Relaxed crystal structures

LaTcGe (P4/nmm), relaxed in r2SCAN:
{"group": "P4/nmm", "origin": 2, "cell": {"a": 4.493, "c": 6.746}, "sites": [["La", "2c", 0.25, 0.25, 0.6984], ["Tc", "2a", 0.75, 0.25, 0], ["Ge", "2c", 0.25, 0.25, 0.1786]]}

ScMnGe (P4/nmm), relaxed in r2SCAN:
{"group": "P4/nmm", "origin": 2, "cell": {"a": 3.895, "c": 6.9}, "sites": [["Sc", "2c", 0.25, 0.25, 0.6612], ["Mn", "2a", 0.75, 0.25, 0], ["Ge", "2c", 0.25, 0.25, 0.2511]]}

LuMnSi (P4/nmm), relaxed in r2SCAN:
{"group": "P4/nmm", "origin": 2, "cell": {"a": 3.934, "c": 6.974}, "sites": [["Lu", "2c", 0.25, 0.25, 0.6544], ["Mn", "2a", 0.75, 0.25, 0], ["Si", "2c", 0.25, 0.25, 0.229]]}
